Relaxed surfaces of Y12Ni6Cd (Im-3)

Miller indices refer to the conventional cell with roughly a = 9.7 Å. A slab's termination, or an adsorbate's site, needn't be the most stable one. Unless it was free, the lattice is the bulk crystal's, which may come from another functional.

A (111) slab (4 Cd, 24 Ni and 48 Y atoms, net moment 4 μB), relaxed in r2SCAN:
76
Lattice="13.7487 0 0 6.8743 11.9067 0 0 0 25.0704" pbc="T T F"
Y 10.477 0.44 7.897
Y 2.017 2.613 7.897
Y 8.129 8.853 7.897
Ni 7.864 0.933 7.989
Ni 3.75 4.63 7.989
Ni 9.009 6.344 7.989
Y 14.993 6.13 8.182
Y 11.561 7.764 8.182
Y 14.692 9.919 8.182
Y 5.503 2.389 8.386
Y 8.928 3.572 8.386
Y 6.191 5.946 8.386
Cd 0 0 8.521
Y 12.498 3.206 9.061
Y 18.472 9.22 9.061
Y 10.276 11.387 9.061
Ni 10.802 5.304 9.235
Ni 17.503 6.703 9.235
Ni 12.941 11.807 9.235
Ni 14.709 4.328 10.089
Ni 10.143 8.911 10.089
Ni 16.395 10.574 10.089
Y 8.16 0.903 10.61
Y 3.576 4.388 10.61
Y 8.886 6.616 10.61
Y 11.644 0.275 11.133
Y 1.291 1.686 11.133
Y 12.569 6.213 11.082
Y 15.833 7.778 11.082
Y 12.845 9.822 11.082
Y 7.689 9.946 11.133
Cd 6.874 3.969 11.196
Y 4.794 1.229 11.846
Y 10.288 3.537 11.846
Ni 12.971 3.559 11.771
Y 5.542 7.141 11.846
Ni 17.93 9.454 11.771
Ni 10.346 10.801 11.771
Y 15.081 4.766 13.225
Y 10.336 8.37 13.225
Y 15.829 10.678 13.225
Ni 10.278 1.106 13.299
Ni 2.693 2.453 13.299
Ni 7.652 8.348 13.299
Y 12.934 1.961 13.937
Cd 13.749 7.938 13.874
Y 19.332 10.221 13.937
Y 8.979 11.632 13.937
Y 7.778 2.085 13.989
Y 4.79 4.128 13.989
Y 8.054 5.694 13.989
Y 11.737 5.291 14.46
Y 17.047 7.519 14.46
Y 12.463 11.004 14.46
Ni 4.228 1.333 14.982
Ni 10.48 2.995 14.982
Ni 5.914 7.579 14.982
Ni 7.682 0.1 15.835
Ni 3.12 5.204 15.835
Ni 9.821 6.603 15.835
Y 10.347 0.52 16.009
Y 2.151 2.686 16.009
Y 8.125 8.701 16.009
Cd 0 0 16.549
Y 14.432 5.961 16.685
Y 11.695 8.335 16.685
Y 15.12 9.518 16.685
Y 5.931 1.988 16.888
Y 9.062 4.143 16.888
Y 5.63 5.776 16.888
Ni 11.614 5.563 17.081
Ni 16.873 7.277 17.081
Ni 12.759 10.974 17.081
Y 12.494 3.053 17.174
Y 18.606 9.293 17.174
Y 10.146 11.467 17.174

A (111) slab with H2O added as an adsorbate (4 Cd, 2 H, 24 Ni, 1 O and 48 Y atoms, net moment 2.8 μB), relaxed in r2SCAN with the first 38 atoms held:
79
Lattice="13.7487 0 0 6.8743 11.9067 0 0 0 25.0704" pbc="T T F"
Y 10.481 0.444 6.649
Y 2.018 2.608 6.649
Y 8.124 8.855 6.649
Ni 7.868 0.926 6.731
Ni 3.742 4.629 6.731
Ni 9.012 6.351 6.731
Y 14.974 6.123 6.932
Y 11.565 7.784 6.932
Y 14.707 9.906 6.932
Y 5.505 2.387 7.132
Y 8.929 3.575 7.132
Y 6.188 5.946 7.132
Cd 0 0 7.269
Y 12.497 3.212 7.811
Y 18.467 9.217 7.811
Y 10.282 11.385 7.811
Ni 10.804 5.318 7.972
Ni 17.49 6.698 7.972
Ni 12.952 11.798 7.972
Ni 14.707 4.331 8.847
Ni 10.146 8.911 8.847
Ni 16.393 10.571 8.847
Y 8.158 0.905 9.354
Y 3.578 4.389 9.354
Y 8.886 6.613 9.354
Y 12.56 6.215 9.834
Y 15.835 7.769 9.834
Y 12.851 9.829 9.834
Y 11.646 0.279 9.883
Y 1.294 1.682 9.883
Cd 6.874 3.969 9.945
Y 7.684 9.946 9.883
Ni 12.977 3.552 10.516
Ni 17.933 9.462 10.516
Ni 10.336 10.799 10.516
Y 4.795 1.227 10.594
Y 10.289 3.539 10.594
Y 5.539 7.141 10.594
Ni 10.284 1.082 12.045
Ni 2.666 2.47 12.047
Y 15.079 4.778 11.997
Ni 7.651 8.357 12.03
Y 10.34 8.368 11.959
Y 15.819 10.664 11.989
Cd 13.743 7.923 12.633
Y 12.954 1.961 12.69
Y 7.761 2.051 12.745
Y 19.319 10.225 12.676
Y 8.975 11.63 12.677
Y 4.792 4.153 12.764
Y 8.082 5.702 12.756
Y 11.72 5.311 13.244
Y 17.047 7.515 13.23
Y 12.461 10.959 13.228
Ni 4.224 1.342 13.612
Ni 10.492 2.964 13.643
Ni 5.926 7.552 13.715
Ni 7.669 0.073 14.616
Ni 3.134 5.202 14.628
Ni 9.745 6.56 14.722
Y 8.131 8.748 14.703
Y 10.343 0.513 14.775
Y 2.166 2.679 14.794
Cd 6.874 11.902 15.293
Y 14.431 5.946 15.469
Y 11.654 8.302 15.473
Y 15.11 9.498 15.455
Y 5.788 1.891 15.558
Y 9.11 4.004 15.604
Y 5.677 5.845 15.677
Y 12.494 3.039 15.943
Ni 11.595 5.535 15.882
Ni 16.892 7.268 15.864
Y 18.606 9.304 15.914
Ni 12.734 10.921 15.868
Y 10.113 11.447 15.946
H 8.334 6.228 16.549
O 7.722 5.598 17.12
H 7.897 5.816 18.048

A (111) slab with H2O added as an adsorbate (4 Cd, 2 H, 24 Ni, 1 O and 48 Y atoms, net moment 4.2 μB), relaxed in r2SCAN with the first 38 atoms held:
79
Lattice="13.7487 0 0 6.8743 11.9067 0 0 0 25.0704" pbc="T T F"
Y 10.481 0.444 6.649
Y 2.018 2.608 6.649
Y 8.124 8.855 6.649
Ni 7.868 0.926 6.731
Ni 3.742 4.629 6.731
Ni 9.012 6.351 6.731
Y 14.974 6.123 6.932
Y 11.565 7.784 6.932
Y 14.707 9.906 6.932
Y 5.505 2.387 7.132
Y 8.929 3.575 7.132
Y 6.188 5.946 7.132
Cd 0 0 7.269
Y 12.497 3.212 7.811
Y 18.467 9.217 7.811
Y 10.282 11.385 7.811
Ni 10.804 5.318 7.972
Ni 17.49 6.698 7.972
Ni 12.952 11.798 7.972
Ni 14.707 4.331 8.847
Ni 10.146 8.911 8.847
Ni 16.393 10.571 8.847
Y 8.158 0.905 9.354
Y 3.578 4.389 9.354
Y 8.886 6.613 9.354
Y 12.56 6.215 9.834
Y 15.835 7.769 9.834
Y 12.851 9.829 9.834
Y 11.646 0.279 9.883
Y 1.294 1.682 9.883
Cd 6.874 3.969 9.945
Y 7.684 9.946 9.883
Ni 12.977 3.552 10.516
Ni 17.933 9.462 10.516
Ni 10.336 10.799 10.516
Y 4.795 1.227 10.594
Y 10.289 3.539 10.594
Y 5.539 7.141 10.594
Y 15.081 4.767 11.978
Y 10.334 8.364 11.968
Y 15.824 10.673 11.985
Ni 10.286 1.093 12.054
Ni 2.692 2.445 12.057
Ni 7.649 8.353 12.052
Cd 13.747 7.939 12.622
Y 12.94 1.956 12.686
Y 7.778 2.081 12.727
Y 4.787 4.134 12.739
Y 8.062 5.689 12.732
Y 19.329 10.222 12.686
Y 8.987 11.628 12.702
Y 11.737 5.283 13.219
Y 17.039 7.519 13.222
Y 12.46 11.02 13.205
Ni 4.234 1.347 13.739
Ni 10.475 2.986 13.717
Ni 5.916 7.567 13.714
Ni 7.688 0.097 14.573
Ni 3.132 5.207 14.598
Ni 9.823 6.59 14.595
Y 10.351 0.518 14.767
Y 2.152 2.692 14.758
Y 8.125 8.686 14.761
Cd 6.881 11.898 15.306
Y 14.443 5.959 15.448
Y 11.725 8.333 15.371
Y 15.125 9.527 15.473
Y 5.943 1.992 15.628
Y 9.067 4.124 15.633
Y 5.656 5.783 15.637
Ni 11.613 5.564 15.848
Ni 16.888 7.275 15.849
Ni 12.774 10.977 15.828
Y 12.497 3.056 15.92
Y 18.616 9.289 15.928
Y 10.139 11.449 16.021
H 11.334 10.793 18.323
O 10.446 11.198 18.387
H 9.891 10.568 18.864

A (111) slab with NH3 added as an adsorbate (4 Cd, 3 H, 1 N, 24 Ni and 48 Y atoms, net moment 4.2 μB), relaxed in r2SCAN with the first 38 atoms held:
80
Lattice="13.7487 0 0 6.8743 11.9067 0 0 0 25.0704" pbc="T T F"
Y 10.481 0.444 6.649
Y 2.018 2.608 6.649
Y 8.124 8.855 6.649
Ni 7.868 0.926 6.731
Ni 3.742 4.629 6.731
Ni 9.012 6.351 6.731
Y 14.974 6.123 6.932
Y 11.565 7.784 6.932
Y 14.707 9.906 6.932
Y 5.505 2.387 7.132
Y 8.929 3.575 7.132
Y 6.188 5.946 7.132
Cd 0 0 7.269
Y 12.497 3.212 7.811
Y 18.467 9.217 7.811
Y 10.282 11.385 7.811
Ni 10.804 5.318 7.972
Ni 17.49 6.698 7.972
Ni 12.952 11.798 7.972
Ni 14.707 4.331 8.847
Ni 10.146 8.911 8.847
Ni 16.393 10.571 8.847
Y 8.158 0.905 9.354
Y 3.578 4.389 9.354
Y 8.886 6.613 9.354
Y 12.56 6.215 9.834
Y 15.835 7.769 9.834
Y 12.851 9.829 9.834
Y 11.646 0.279 9.883
Y 1.294 1.682 9.883
Cd 6.874 3.969 9.945
Y 7.684 9.946 9.883
Ni 12.977 3.552 10.516
Ni 17.933 9.462 10.516
Ni 10.336 10.799 10.516
Y 4.795 1.227 10.594
Y 10.289 3.539 10.594
Y 5.539 7.141 10.594
Ni 10.285 1.103 12.048
Y 15.084 4.771 11.976
Y 10.34 8.367 11.982
Y 15.827 10.675 11.978
Ni 2.682 2.45 12.054
Ni 7.656 8.359 12.053
Cd 13.75 7.937 12.623
Y 12.94 1.965 12.704
Y 7.77 2.075 12.73
Y 4.79 4.136 12.734
Y 8.061 5.696 12.729
Y 19.332 10.226 12.682
Y 8.98 11.626 12.685
Y 11.729 5.288 13.222
Y 17.051 7.52 13.218
Y 12.469 11.003 13.219
Ni 4.233 1.341 13.708
Ni 10.46 2.994 13.705
Ni 5.924 7.58 13.721
Ni 7.674 0.113 14.604
Ni 3.129 5.206 14.594
Ni 9.819 6.602 14.588
Y 10.345 0.524 14.754
Y 2.16 2.687 14.769
Y 8.128 8.703 14.766
Cd 6.883 11.902 15.308
Y 14.432 5.972 15.418
Y 11.696 8.335 15.446
Y 15.12 9.526 15.444
Y 5.907 2.005 15.632
Y 9.05 4.124 15.613
Y 5.646 5.788 15.634
Ni 11.605 5.573 15.843
Ni 16.879 7.275 15.846
Ni 12.759 10.982 15.848
Y 18.606 9.297 15.915
Y 10.148 11.474 15.926
Y 12.492 3.05 16.032
N 12.645 2.421 18.43
H 13.354 1.692 18.472
H 11.788 2.022 18.8
H 12.931 3.169 19.055
